Relaxed point defects in Tl2CdTiTe4 (I-42m)

Each is one defect in a periodic cell, named by the atoms that it adds and removes. Nearby atoms may have rearranged, and its site needn't be the most stable one. Unless it was free, the lattice is the bulk crystal's, which may come from another functional.

Cd in place of one Te atom (Cd7Te23Ti6Tl12, charge +1, atomic moments summing to 0.9 μB), loosely relaxed in r2SCAN+rVV10:
48
Lattice="4.3086 4.3086 10.3362 -4.3086 -4.3086 10.3362 8.6172 -8.6172 0" pbc="T T T"
Te 5.821 -5.837 1.539
Te 2.797 -2.789 1.526
Cd 4.305 -4.313 3.438
Ti 9.125 -8.05 3.72
Te 1.608 -1.447 5.136
Te 7.127 -7.003 5.156
Te 2.778 -5.806 5.328
Te 5.775 -2.794 5.36
Tl 4.224 -8.607 6.819
Tl -0.078 -4.323 6.786
Ti 4.259 -4.326 6.904
Tl 4.119 -0.115 6.946
Cd 8.595 -8.635 6.987
Tl 8.471 -4.416 6.973
Te 5.733 -5.847 8.479
Te 2.731 -2.846 8.47
Te 1.444 -7.174 8.754
Te 7.084 -1.551 8.792
Te 10.074 -7.088 8.92
Te -1.569 -1.58 8.861
Cd 12.499 -4.685 9.962
Tl 4.083 -8.582 10.288
Tl 0.077 -4.522 10.256
Ti 8.58 -0.047 10.346
Ti 8.561 -8.656 10.388
Tl 8.395 -4.358 10.449
Cd 4.327 -4.237 10.361
Tl 4.341 -0.157 10.386
Cd -2.333 -2.424 11.824
Te 7.011 -7.184 11.906
Te 1.436 -1.587 11.884
Te 2.824 -5.801 12.227
Te 5.827 -2.751 12.248
Te 3.253 3.245 12.499
Tl 0.236 -4.356 13.829
Ti 4.336 -4.268 13.777
Tl 9.031 -4.246 13.765
Cd -0.024 -0.042 13.766
Tl 4.386 0.411 13.757
Tl 4.258 -8.34 13.851
Te 5.861 -5.769 15.299
Te 2.804 -2.774 15.3
Te -1.635 -1.638 15.543
Te 10.056 -7.132 15.653
Ti 8.507 -8.693 17.092
Cd 4.207 -4.391 17.174
Te 7.027 -7.121 18.61
Te 1.469 -1.535 18.611

Cd in place of one Te atom (Cd7Te23Ti6Tl12, charge -1, atomic moments summing to 0.8 μB), relaxed in r2SCAN+rVV10:
48
Lattice="4.3086 4.3086 10.3362 -4.3086 -4.3086 10.3362 8.6172 -8.6172 0" pbc="T T T"
Te 5.82 -5.822 1.518
Te 2.781 -2.815 1.529
Ti 8.735 -8.471 3.122
Cd 4.311 -4.31 3.427
Te 7.169 -7.085 4.915
Te 1.528 -1.412 4.91
Te 2.813 -5.816 5.333
Te 5.784 -2.785 5.319
Cd 8.548 -8.67 6.843
Tl 4.257 -8.731 6.923
Tl -0.098 -4.384 6.933
Ti 4.303 -4.311 6.874
Tl 8.507 -4.185 6.867
Tl 4.311 -0.126 6.869
Te 5.813 -5.824 8.416
Te 2.768 -2.814 8.411
Te 10.006 -7.196 8.778
Te 1.466 -7.125 8.788
Te 7.092 -1.529 8.774
Te -1.589 -1.607 8.934
Tl 8.674 -4.452 10.349
Cd 4.332 -4.275 10.324
Ti 8.577 -0.035 10.335
Tl 4.178 0.101 10.348
Ti 8.55 -8.674 10.422
Tl 4.15 -8.42 10.398
Tl 0.141 -4.479 10.434
Cd -4.142 -4.17 10.456
Cd 6.162 -10.992 11.932
Te 7.094 -7.09 11.928
Te 1.521 -1.503 11.934
Te 2.828 -5.795 12.239
Te 5.8 -2.762 12.231
Te 2.778 2.769 12.194
Tl 4.466 -8.896 13.814
Cd 8.624 -8.592 13.826
Ti 4.328 -4.275 13.786
Tl 8.781 -4.248 13.808
Tl -0.31 -4.05 13.823
Tl 4.303 0.203 13.837
Te 5.834 -5.784 15.336
Te 2.797 -2.785 15.33
Te 7.069 -10.134 15.66
Te 10.119 -7.084 15.71
Ti 8.597 -8.632 17.225
Cd 4.271 -4.321 17.209
Te 7.127 -7.144 18.788
Te 1.465 -1.5 18.786

Cd in place of one Te atom (Cd7Te23Ti6Tl12, charge -3, atomic moments summing to 1 μB), relaxed in r2SCAN+rVV10:
48
Lattice="4.3086 4.3086 10.3362 -4.3086 -4.3086 10.3362 8.6172 -8.6172 0" pbc="T T T"
Te 5.769 -5.801 1.494
Te 2.728 -2.838 1.516
Ti 8.798 -8.429 3.069
Cd 4.297 -4.281 3.408
Te 7.202 -7.065 4.813
Te 1.525 -1.396 4.84
Te 2.818 -5.81 5.323
Te 5.787 -2.8 5.312
Cd 8.393 -8.804 6.752
Tl 8.458 -4.179 6.768
Tl 4.332 -0.151 6.766
Ti 4.306 -4.315 6.887
Tl 4.248 -8.717 6.967
Tl -0.099 -4.434 6.987
Te 5.82 -5.832 8.418
Te 2.773 -2.819 8.42
Te 9.841 -7.362 8.749
Te 7.066 -1.516 8.743
Te 1.47 -7.083 8.802
Te -1.588 -1.636 8.928
Tl 8.8 -4.629 10.269
Cd 4.355 -4.269 10.331
Ti 8.544 -0.019 10.297
Tl 3.999 0.175 10.257
Cd -4.068 -4.086 10.442
Tl 4.268 -8.623 10.451
Tl 0.087 -4.495 10.54
Ti 8.468 -8.74 10.636
Cd 6.211 -10.961 11.908
Te 7.084 -6.999 12.064
Te 1.577 -1.524 12.061
Te 11.426 -5.8 12.152
Te 5.821 -2.722 12.213
Te 2.898 -5.794 12.26
Tl 4.614 -8.952 13.769
Ti 4.358 -4.228 13.796
Tl 8.777 -4.19 13.769
Tl -0.436 -3.956 13.784
Tl 4.303 0.183 13.819
Cd 8.646 -8.564 13.885
Te 5.82 -5.756 15.372
Te 2.804 -2.769 15.359
Te 10.161 -7.043 15.725
Te 7.098 -10.105 15.752
Cd 4.281 -4.282 17.232
Ti 8.64 -8.592 17.252
Te 7.121 -7.132 18.786
Te 1.458 -1.516 18.797

Cd in place of one Ti atom (Cd7Te24Ti5Tl12, charge -2), relaxed in r2SCAN+rVV10:
48
Lattice="4.3086 4.3086 10.3362 -4.3086 -4.3086 10.3362 8.6172 -8.6172 0" pbc="T T T"
Te 5.829 -5.818 1.563
Te 2.791 -2.804 1.561
Cd 4.31 -4.308 3.468
Cd -0.002 -0.004 3.462
Te 7.002 -6.998 5.165
Te 1.613 -1.626 5.162
Te 2.805 -5.825 5.362
Te 5.808 -2.801 5.369
Cd 0.001 -0.003 6.836
Tl 4.418 -8.511 6.894
Tl 8.528 -4.398 6.877
Ti 4.303 -4.316 6.92
Tl 0.074 -4.199 6.871
Tl 4.2 -0.146 6.891
Te 5.8 -5.785 8.512
Te 2.815 -2.838 8.511
Te 10.092 -7.118 8.746
Te -1.476 -1.499 8.748
Te 1.472 -7.103 8.81
Te 7.142 -1.519 8.803
Ti 0 -0.001 10.329
Ti 8.614 -0.006 10.345
Tl 4.255 0.141 10.346
Tl 4.357 -8.733 10.354
Tl 8.75 -4.371 10.383
Tl -0.137 -4.274 10.378
Cd 4.308 -4.311 10.419
Te 7.104 -7.103 11.864
Te 1.513 -1.513 11.865
Te 5.853 -11.342 12.051
Te 2.758 2.718 12.056
Te 2.809 -5.851 12.265
Te 5.802 -2.776 12.272
Cd 8.617 -8.614 13.747
Tl 4.349 -8.81 13.799
Tl -0.151 -4.315 13.795
Ti 4.303 -4.318 13.785
Tl 8.751 -4.277 13.794
Tl 4.258 0.134 13.791
Te 5.823 -5.814 15.315
Te 2.796 -2.808 15.316
Te 10.113 -7.082 15.63
Te -1.498 -1.532 15.628
Cd 4.313 -4.31 17.216
Ti 0 -0.001 17.173
Te 7.107 -7.114 18.694
Te 1.511 -1.503 18.694
Cd -0.005 -0.004 20.617

Cd in place of one Ti atom (Cd7Te24Ti5Tl12, charge -1, atomic moments summing to 0.6 μB), relaxed in r2SCAN+rVV10:
48
Lattice="4.3086 4.3086 10.3362 -4.3086 -4.3086 10.3362 8.6172 -8.6172 0" pbc="T T T"
Ti 4.313 -4.312 0.02
Te 5.837 -5.829 1.563
Te 2.785 -2.796 1.558
Cd 4.308 -4.311 3.448
Cd 0.019 0.019 3.5
Te 6.973 -6.98 5.22
Te 1.622 -1.653 5.212
Te 2.8 -5.843 5.326
Te 5.815 -2.782 5.326
Ti 4.307 -4.313 6.844
Tl 4.35 -8.571 6.901
Tl 0.026 -4.273 6.871
Tl 8.578 -4.3 6.874
Tl 4.281 -0.082 6.891
Cd 0.005 0 6.853
Te 5.823 -5.786 8.413
Te 2.804 -2.835 8.419
Te 1.479 -7.101 8.806
Te 10.098 -7.114 8.809
Te -1.472 -1.507 8.776
Te 7.141 -1.513 8.801
Tl 4.309 0.11 10.34
Tl 4.324 -8.721 10.352
Tl -0.117 -4.305 10.373
Cd 4.306 -4.314 10.373
Tl 8.718 -4.329 10.38
Ti -0.01 -0.013 10.365
Te 7.093 -7.1 11.876
Te 1.522 -1.522 11.877
Te 5.866 -11.333 12.081
Te 2.75 2.729 12.081
Te 2.815 -5.846 12.235
Te 5.786 -2.782 12.245
Tl 4.362 -8.754 13.799
Tl -0.101 -4.296 13.792
Ti 4.298 -4.321 13.776
Tl 8.656 -4.304 13.796
Cd -0.002 -0.001 13.758
Tl 4.245 0.047 13.787
Te 5.821 -5.81 15.32
Te 2.793 -2.812 15.32
Te 10.112 -7.083 15.638
Te -1.502 -1.537 15.644
Cd 4.315 -4.303 17.225
Ti -0.001 -0.002 17.181
Te 7.111 -7.114 18.714
Te 1.51 -1.503 18.715
Cd 0.004 0.003 20.645

Cd in place of one Tl atom (Cd7Te24Ti6Tl11, charge +1), relaxed in r2SCAN+rVV10:
48
Lattice="4.3086 4.3086 10.3362 -4.3086 -4.3086 10.3362 8.6172 -8.6172 0" pbc="T T T"
Te 5.993 -5.717 1.485
Te 2.85 -2.823 1.524
Cd 4.433 -4.215 3.431
Ti 8.519 -8.679 3.509
Te 7.074 -7.049 4.955
Te 1.454 -1.495 5.041
Te 2.875 -5.744 5.286
Te 5.834 -2.703 5.37
Tl 8.455 -4.338 6.8
Cd 8.508 -8.549 6.891
Tl 0.092 -4.305 6.881
Ti 4.32 -4.235 6.893
Tl 4.193 0.061 6.908
Tl 4.277 -8.379 7.043
Te 5.822 -5.737 8.438
Te 2.779 -2.751 8.436
Te 1.565 -7.037 8.737
Te 6.943 -10.053 8.848
Te 10.029 -7.135 8.813
Te 7.196 -1.496 8.794
Cd 4.312 -10.154 10.321
Ti 0.089 -8.561 10.272
Tl -0.025 -4.352 10.322
Cd 4.303 -4.249 10.337
Tl 4.331 -0.144 10.34
Cd 4.312 3.887 10.33
Ti 8.516 -8.584 10.408
Tl 8.639 -4.296 10.383
Te 7.059 -7.046 11.934
Te 1.446 -1.497 11.875
Te 2.828 -5.77 12.224
Te -2.8 -2.974 12.248
Te 5.826 -2.75 12.231
Te 2.724 2.72 12.29
Tl 4.428 -8.418 13.631
Cd 8.621 -8.565 13.791
Tl 0.213 -4.278 13.806
Ti 4.323 -4.263 13.78
Tl 4.329 0.028 13.786
Tl 8.497 -4.327 13.864
Te 5.808 -5.772 15.35
Te 2.822 -2.734 15.304
Te 10.098 -7.059 15.707
Te -1.5 -1.5 15.665
Cd 4.308 -4.241 17.225
Ti 0.063 -0.061 17.174
Te 1.589 -1.591 18.698
Te 7.073 -7.273 18.765

Ti in place of one Te atom (Cd6Te23Ti7Tl12, charge +4, atomic moments summing to 1.7 μB), loosely relaxed in r2SCAN+rVV10:
48
Lattice="4.3086 4.3086 10.3362 -4.3086 -4.3086 10.3362 8.6172 -8.6172 0" pbc="T T T"
Te 5.742 -5.934 1.545
Te 2.689 -2.879 1.529
Cd 4.19 -4.426 3.429
Ti 0.834 0.807 4.437
Te 7.034 -7.261 5.13
Te 1.34 -1.627 5.107
Te 2.676 -5.959 5.299
Te 5.656 -2.935 5.376
Tl 4.086 -8.742 6.916
Tl 8.293 -4.604 6.902
Tl -0.136 -4.516 6.903
Ti 4.142 -4.465 6.921
Tl 3.993 -0.338 6.89
Cd -0.148 -0.185 7.16
Te 5.671 -5.974 8.445
Te 2.627 -2.945 8.459
Te 1.374 -7.231 8.746
Te 10.133 -7.068 8.729
Te 7.043 -1.607 8.754
Te -1.605 -1.659 9.179
Tl 3.954 -8.601 10.331
Tl 0.058 -4.635 10.346
Cd 4.245 -4.375 10.29
Tl 8.522 -4.191 10.295
Tl 4.47 -0.131 10.265
Ti 8.516 -0.111 10.35
Ti 0.085 0.053 10.316
Te 7.023 -7.24 11.901
Te 1.399 -1.6 11.944
Te 5.239 -11.986 12.184
Te 2.734 -5.904 12.178
Te 5.747 -2.876 12.17
Ti -1.432 -1.452 12.206
Cd 9.01 -8.203 13.717
Ti 4.235 -4.383 13.727
Tl 3.947 -8.482 13.849
Tl 0.108 -4.685 13.823
Tl 8.393 -4.233 13.804
Tl 4.403 -0.272 13.8
Te 7.047 -10.16 15.169
Te 5.733 -5.905 15.246
Te 2.683 -2.908 15.24
Te 10.11 -7.089 15.919
Ti 8.444 -8.777 17.069
Cd 4.184 -4.422 17.141
Te 6.887 -7.217 18.522
Te 1.381 -1.729 18.516
Cd 8.801 -8.431 20.051

Ti in place of one Te atom (Cd6Te23Ti7Tl12, charge -2, atomic moments summing to 3.1 μB), relaxed in r2SCAN+rVV10:
48
Lattice="4.3086 4.3086 10.3362 -4.3086 -4.3086 10.3362 8.6172 -8.6172 0" pbc="T T T"
Te 2.779 -2.86 1.547
Te 5.803 -5.819 1.558
Ti 0.625 0.618 3.279
Cd 4.271 -4.354 3.472
Te 7.279 -7.016 5.025
Te 1.614 -1.355 5.017
Te 2.749 -5.888 5.303
Te 5.736 -2.849 5.388
Tl 3.956 -8.936 6.898
Tl -0.341 -4.699 6.853
Ti 4.202 -4.398 6.893
Cd 0.025 -0.003 6.948
Tl 8.375 -4.452 6.953
Tl 4.138 -0.208 6.958
Te 5.705 -5.906 8.437
Te 2.663 -2.91 8.429
Te 1.4 -7.201 8.74
Te 10.175 -7.033 8.758
Te 7.04 -1.608 8.817
Te -1.597 -1.597 8.886
Tl 4.193 -8.719 10.296
Tl -0.255 -4.433 10.279
Cd 4.309 -4.273 10.31
Ti 8.55 -0.081 10.32
Ti 0.016 -0.03 10.269
Tl 8.815 -4.359 10.441
Tl 4.267 0.095 10.422
Cd 4.937 -12.21 10.614
Te 6.996 -7.286 11.865
Te 1.333 -1.666 11.89
Ti 6.904 -10.306 11.973
Te 2.836 -5.84 12.206
Te 5.795 -2.811 12.219
Te 3.229 3.192 12.286
Tl 0.047 -4.451 13.743
Tl 4.233 -8.587 13.771
Ti 4.334 -4.321 13.762
Cd 0.12 0.109 13.775
Tl 9.185 -4.235 13.899
Tl 4.359 0.575 13.901
Te -1.725 -1.749 15.075
Te 5.792 -5.889 15.31
Te 2.725 -2.892 15.297
Te 1.426 1.427 15.784
Ti -0.267 -0.279 17.088
Cd 4.176 -4.462 17.191
Te 7.124 -7.284 18.868
Te 1.349 -1.478 18.869

Ti in place of one Te atom (Cd6Te23Ti7Tl12, charge -4), loosely relaxed in r2SCAN+rVV10:
48
Lattice="4.3086 4.3086 10.3362 -4.3086 -4.3086 10.3362 8.6172 -8.6172 0" pbc="T T T"
Te 2.784 -2.871 1.451
Te 5.71 -5.89 1.635
Ti 9.155 -7.761 3.207
Cd 4.228 -4.269 3.469
Te 1.416 -1.181 4.968
Te 7.191 -6.943 5.059
Te 2.668 -5.784 5.272
Te 5.708 -2.802 5.379
Tl 4.181 -0.092 6.641
Tl -0.414 -4.722 6.842
Ti 4.228 -4.376 6.885
Tl 8.364 -4.31 6.865
Cd 8.444 -8.526 7.044
Tl 4.15 -8.778 7.435
Te 2.737 -2.829 8.413
Te 5.757 -5.855 8.454
Te 1.501 -7.224 8.687
Te 7.126 -1.575 8.715
Te -1.513 -1.857 8.926
Te 1.507 1.433 8.895
Tl 4.394 -0.094 10.183
Tl 0.426 -4.481 10.316
Cd 4.334 -4.297 10.33
Ti 8.63 -0.101 10.287
Ti -0.078 -0.184 10.36
Tl 8.876 -4.495 10.533
Tl 4.282 -9.687 10.569
Cd -2.923 -4.166 10.827
Te 6.88 -7.393 11.832
Te 1.303 -1.687 12.005
Te 5.823 -2.719 12.142
Ti -1.782 -1.81 12.063
Te 11.841 -5.171 12.18
Te 2.912 -5.832 12.266
Tl -0.419 -4.34 13.557
Cd 8.716 -8.382 13.728
Ti 4.338 -4.181 13.741
Tl 4.214 0.783 13.743
Tl 4.253 -8.627 13.753
Tl 8.738 -4.053 14.253
Te 6.933 -10.264 15.129
Te 5.807 -5.772 15.211
Te 2.68 -2.831 15.298
Te 10.007 -7.112 15.781
Ti 8.342 -8.805 17.026
Cd 4.235 -4.354 17.109
Te 6.954 -7.373 18.659
Te 1.225 -1.547 18.76

Ti in place of one Te atom (Cd6Te23Ti7Tl12, charge +5, atomic moments summing to 0.9 μB), relaxed in r2SCAN+rVV10:
48
Lattice="4.3086 4.3086 10.3362 -4.3086 -4.3086 10.3362 8.6172 -8.6172 0" pbc="T T T"
Te 5.745 -5.935 1.548
Te 2.683 -2.885 1.536
Cd 4.186 -4.432 3.428
Ti 0.836 0.796 4.454
Te 7.043 -7.261 5.109
Te 1.339 -1.631 5.09
Te 2.675 -5.963 5.302
Te 5.648 -2.945 5.377
Tl 4.059 -8.734 6.91
Tl -0.12 -4.558 6.904
Ti 4.134 -4.471 6.93
Tl 8.267 -4.544 6.908
Tl 4.056 -0.369 6.902
Cd -0.149 -0.194 7.14
Te 5.678 -5.981 8.439
Te 2.611 -2.943 8.455
Te 1.369 -7.241 8.739
Te 10.145 -7.059 8.666
Te 7.041 -1.611 8.753
Te -1.599 -1.63 9.213
Tl 3.925 -8.602 10.325
Tl 0.043 -4.692 10.343
Cd 4.25 -4.37 10.28
Tl 8.518 -4.159 10.311
Tl 4.49 -0.143 10.28
Ti 0.111 0.091 10.257
Ti 8.514 -0.114 10.353
Te 7.032 -7.25 11.907
Te 1.369 -1.602 11.944
Ti -1.377 -1.393 12.14
Te 2.732 -5.897 12.165
Te -3.319 -3.323 12.183
Te 5.745 -2.876 12.17
Ti 4.229 -4.382 13.727
Tl 3.921 -8.468 13.842
Cd 9.044 -8.172 13.751
Tl 0.121 -4.708 13.826
Tl 8.38 -4.217 13.809
Tl 4.422 -0.278 13.809
Te 7.049 -10.125 15.103
Te 5.726 -5.912 15.241
Te 2.67 -2.906 15.237
Te 10.107 -7.103 15.983
Ti 8.423 -8.808 17.096
Cd 4.174 -4.427 17.132
Te 6.893 -7.219 18.543
Te 1.376 -1.733 18.549
Cd 8.727 -8.502 20.112

Ti in place of one Te atom (Cd6Te23Ti7Tl12, charge +3, atomic moments summing to 2.4 μB), relaxed in r2SCAN+rVV10:
48
Lattice="4.3086 4.3086 10.3362 -4.3086 -4.3086 10.3362 8.6172 -8.6172 0" pbc="T T T"
Te 5.743 -5.933 1.546
Te 2.696 -2.881 1.537
Cd 4.198 -4.423 3.436
Ti 0.844 0.802 4.435
Te 7.027 -7.242 5.134
Te 1.342 -1.642 5.132
Te 2.683 -5.953 5.302
Te 5.667 -2.925 5.374
Tl 4.137 -8.76 6.935
Tl 8.33 -4.623 6.89
Tl -0.157 -4.478 6.904
Ti 4.151 -4.452 6.913
Tl 3.96 -0.294 6.881
Cd 8.453 -8.779 7.154
Te 5.674 -5.955 8.447
Te 2.638 -2.936 8.455
Te 1.385 -7.224 8.762
Te 10.127 -7.076 8.754
Te 7.047 -1.603 8.762
Te -1.618 -1.661 9.122
Tl 3.99 -8.632 10.335
Tl 0.031 -4.573 10.337
Cd 4.237 -4.368 10.296
Tl 8.521 -4.217 10.288
Tl 4.465 -0.121 10.258
Ti 0.062 0.016 10.319
Ti 8.522 -0.106 10.353
Te 7.038 -7.211 11.886
Te 1.398 -1.613 11.945
Ti 7.123 -10.086 12.193
Te 2.737 -5.904 12.185
Te -3.382 -3.427 12.175
Te 5.742 -2.874 12.183
Cd 8.988 -8.226 13.715
Ti 4.236 -4.387 13.738
Tl 3.999 -8.5 13.837
Tl 0.088 -4.667 13.814
Tl 8.402 -4.246 13.817
Tl 4.358 -0.283 13.803
Te 7.05 -10.155 15.187
Te 5.74 -5.903 15.252
Te 2.688 -2.92 15.258
Te 10.114 -7.083 15.88
Ti 8.433 -8.787 17.052
Cd 4.206 -4.416 17.157
Te 6.882 -7.212 18.531
Te 1.39 -1.735 18.516
Cd 0.178 0.177 20.037

Ti in place of one Te atom (Cd6Te23Ti7Tl12, charge -1, atomic moments summing to 2.4 μB), relaxed in r2SCAN+rVV10:
48
Lattice="4.3086 4.3086 10.3362 -4.3086 -4.3086 10.3362 8.6172 -8.6172 0" pbc="T T T"
Te 2.751 -2.865 1.547
Te 5.799 -5.79 1.573
Cd 4.226 -4.356 3.48
Ti 0.541 0.459 3.458
Te 7.241 -7.022 5.036
Te 1.587 -1.457 5.058
Te 2.759 -5.926 5.32
Te 5.731 -2.857 5.375
Tl -0.307 -4.651 6.786
Tl 4.01 -9.028 6.95
Ti 4.201 -4.404 6.89
Tl 8.416 -4.45 6.95
Tl 4.192 -0.197 6.928
Cd -0.031 -0.03 6.944
Te 5.739 -5.89 8.418
Te 2.672 -2.913 8.439
Te 1.393 -7.195 8.738
Te 10.202 -7.022 8.658
Te 7.064 -1.617 8.8
Te 7.008 -10.218 8.928
Tl -0.194 -4.586 10.198
Ti 0.069 0.001 10.224
Tl 4.188 -8.44 10.296
Cd 4.355 -4.247 10.299
Ti 8.544 -0.079 10.328
Tl 8.871 -4.311 10.436
Tl 4.305 0.036 10.367
Cd 4.759 -11.835 10.826
Te 7.053 -7.258 11.836
Te 1.339 -1.669 11.836
Ti 6.971 -10.21 11.938
Te 2.832 -5.815 12.173
Te 5.832 -2.81 12.23
Te 3.284 3.239 12.254
Tl 0.092 -4.452 13.744
Ti 4.356 -4.34 13.742
Cd 0.184 0.132 13.74
Tl 4.144 -8.542 13.807
Tl 4.249 0.53 13.822
Tl 9.058 -4.255 13.934
Te -1.755 -1.773 14.939
Te 5.811 -5.897 15.313
Te 2.755 -2.893 15.266
Te 1.345 1.33 15.867
Cd 4.187 -4.456 17.177
Ti -0.329 -0.424 17.239
Te 1.388 -1.593 18.833
Te 7.133 -7.287 18.942

Ti in place of one Te atom (Cd6Te23Ti7Tl12, charge -3, atomic moments summing to 0.8 μB), loosely relaxed in r2SCAN+rVV10:
48
Lattice="4.3086 4.3086 10.3362 -4.3086 -4.3086 10.3362 8.6172 -8.6172 0" pbc="T T T"
Te 2.754 -2.853 1.515
Te 5.709 -5.856 1.602
Ti 9.114 -7.937 3.21
Cd 4.212 -4.296 3.486
Te 7.166 -7.037 5.024
Te 1.449 -1.333 4.968
Te 2.768 -5.879 5.338
Te 5.752 -2.824 5.363
Tl 4.173 -0.161 6.711
Tl -0.253 -4.606 6.808
Cd 8.514 -8.616 6.938
Ti 4.255 -4.363 6.895
Tl 8.449 -4.388 6.909
Tl 4.123 -8.712 7.138
Te 5.769 -5.863 8.433
Te 2.746 -2.855 8.436
Te 1.476 -7.234 8.734
Te 10.146 -7.084 8.721
Te 7.06 -1.584 8.781
Te -1.512 -1.728 8.946
Tl 0.253 -4.579 10.302
Cd 4.361 -4.299 10.34
Ti 8.557 -0.08 10.317
Ti 0.005 -0.042 10.294
Tl 4.29 0.101 10.251
Tl 4.267 -9.216 10.486
Tl 8.94 -4.413 10.454
Cd -3.245 -3.904 10.693
Te 6.943 -7.338 11.86
Te 1.352 -1.629 11.929
Ti -1.66 -1.713 12.003
Te 2.858 -5.821 12.228
Te 11.776 -5.356 12.164
Te 5.773 -2.734 12.231
Tl -0.386 -4.38 13.627
Tl 4.168 -8.672 13.806
Cd 8.737 -8.439 13.783
Ti 4.292 -4.243 13.778
Tl 4.123 0.608 13.771
Tl 8.906 -4.266 13.999
Te 6.882 -10.306 15.084
Te 5.754 -5.808 15.305
Te 2.666 -2.831 15.31
Te 10.001 -7.172 15.828
Cd 4.165 -4.355 17.183
Ti -0.254 -0.262 17.225
Te 7.064 -7.272 18.826
Te 1.415 -1.557 18.851

Ti in place of one Cd atom (Cd5Te24Ti7Tl12, charge +1, atomic moments summing to 0.9 μB), relaxed in r2SCAN+rVV10:
48
Lattice="4.3086 4.3086 10.3362 -4.3086 -4.3086 10.3362 8.6172 -8.6172 0" pbc="T T T"
Ti 4.312 -4.313 0.005
Te 5.819 -5.814 1.551
Te 2.809 -2.807 1.553
Cd 4.316 -4.308 3.441
Ti -0.005 -0.004 3.552
Te 7.097 -7.089 5.01
Te 1.529 -1.522 5.006
Te 2.823 -5.83 5.341
Te 5.804 -2.789 5.346
Tl 4.366 -8.594 6.909
Tl 8.579 -4.355 6.9
Ti 4.314 -4.313 6.891
Tl 0.045 -4.234 6.9
Cd 0.008 0.005 6.895
Tl 4.275 -0.047 6.912
Te 5.825 -5.818 8.433
Te 2.807 -2.801 8.433
Te 1.497 -7.1 8.786
Te 10.114 -7.099 8.781
Te -1.483 -1.518 8.771
Te 7.125 -1.521 8.789
Tl 4.248 -8.575 10.331
Tl 0.031 -4.344 10.344
Cd 4.312 -4.314 10.333
Tl 8.592 -4.312 10.347
Ti 0.002 -0.003 10.329
Tl 4.352 -0.021 10.336
Te 7.108 -7.118 11.872
Te 1.517 -1.503 11.87
Te 5.684 -11.544 12.093
Te 2.925 2.92 12.093
Te 2.818 -5.82 12.239
Te 5.79 -2.806 12.248
Tl 4.315 -8.506 13.791
Tl 0.094 -4.299 13.782
Ti 4.299 -4.316 13.818
Tl 8.487 -4.298 13.784
Tl 4.307 -0.153 13.799
Cd 0.004 -0.002 13.774
Te 5.831 -5.815 15.35
Te 2.783 -2.803 15.355
Te 10.127 -7.075 15.636
Te -1.505 -1.545 15.635
Cd 4.31 -4.308 17.244
Ti 0.004 -0.003 17.154
Te 7.138 -7.177 18.856
Te 1.483 -1.44 18.865
Ti 8.611 -8.621 20.557

Ti in place of one Tl atom (Cd6Te24Ti7Tl11, charge +3), relaxed in r2SCAN+rVV10:
48
Lattice="4.3086 4.3086 10.3362 -4.3086 -4.3086 10.3362 8.6172 -8.6172 0" pbc="T T T"
Te 2.958 -2.849 1.518
Cd 4.601 -4.19 3.382
Ti -0.1 -0.103 3.44
Te 6.96 -7.22 4.953
Te 1.411 -1.619 4.962
Te 2.945 -5.758 5.132
Te 6.034 -2.883 5.432
Cd 8.493 -8.725 6.841
Tl -0.034 -4.251 6.819
Ti 4.306 -4.321 6.811
Tl 4.774 -0.163 6.904
Tl 4.285 -8.995 6.98
Tl 8.757 -4.466 7.04
Te 2.82 -2.683 8.263
Te 5.519 -5.97 8.606
Te 6.933 -10.298 8.663
Te 1.756 -6.857 8.687
Te 9.816 -7.179 8.837
Te 7.449 -1.432 8.883
Ti 8.237 -8.717 10.255
Ti 0.305 -8.407 10.27
Tl -0.079 -4.154 10.331
Cd 4.321 -3.908 10.277
Tl 4.062 0.177 10.251
Cd 4.342 4.197 10.349
Tl 8.653 -4.414 10.455
Ti 3.86 -7.234 10.555
Te 2.383 -9.431 11.575
Te 6.423 -7.413 11.775
Te 1.293 -1.412 11.803
Te 2.754 -5.517 12.211
Te 5.919 -2.71 12.212
Te 2.735 2.713 12.186
Te -2.806 -2.954 12.287
Tl 4.31 -0.034 13.692
Ti 4.51 -4.231 13.827
Tl -0.322 -4.46 13.889
Tl 8.629 -4.41 13.874
Cd -0.226 -0.235 13.853
Tl 4.501 -8.986 14.088
Te 5.914 -5.885 15.283
Te 2.965 -2.777 15.327
Te 1.369 1.358 15.571
Te -1.504 -1.794 15.841
Cd 4.496 -4.353 17.178
Ti 0.009 -0.164 17.259
Te 7.098 -7.288 18.781
Te 1.595 -1.594 18.808

Ti in place of one Tl atom (Cd6Te24Ti7Tl11, charge +2, atomic moments summing to 0.9 μB), loosely relaxed in r2SCAN+rVV10:
48
Lattice="4.3086 4.3086 10.3362 -4.3086 -4.3086 10.3362 8.6172 -8.6172 0" pbc="T T T"
Te 2.952 -2.849 1.533
Cd 4.628 -4.208 3.361
Ti -0.079 -0.082 3.435
Te 7.017 -7.19 4.974
Te 1.44 -1.588 4.964
Te 2.967 -5.772 5.12
Te 6.048 -2.904 5.441
Ti 4.334 -4.353 6.816
Tl -0.049 -4.243 6.813
Tl 4.357 -8.963 6.916
Tl 4.824 -0.199 6.945
Cd -0.082 -0.092 6.858
Tl 8.9 -4.327 7.096
Te 2.831 -2.708 8.242
Te 5.485 -6.031 8.618
Te 1.664 -6.859 8.659
Te -1.635 -1.679 8.662
Te 9.864 -7.163 8.839
Te 7.459 -1.469 8.889
Ti 8.32 -8.746 10.267
Ti 0.31 -8.436 10.299
Cd 4.218 -3.988 10.3
Tl 4.004 0.157 10.266
Cd 4.359 4.218 10.346
Tl -0.09 -4.224 10.353
Ti 3.694 -7.316 10.523
Tl 8.109 -4.762 10.454
Te 2.287 -9.563 11.636
Te 6.566 -7.418 11.807
Te 1.352 -1.455 11.827
Te 11.361 -5.861 12.173
Te 5.838 -2.694 12.183
Te 2.726 -5.559 12.281
Te -2.79 -2.926 12.29
Tl 4.368 0.033 13.695
Cd 8.369 -8.756 13.783
Tl 8.687 -4.279 13.797
Ti 4.475 -4.216 13.832
Tl -0.294 -4.398 13.918
Tl 4.473 -8.909 14.076
Te 5.947 -5.825 15.269
Te 2.945 -2.756 15.338
Te 1.41 1.383 15.529
Te -1.471 -1.731 15.818
Cd 4.455 -4.361 17.177
Ti 0.068 -0.135 17.233
Te 7.2 -7.219 18.755
Te 1.609 -1.583 18.81
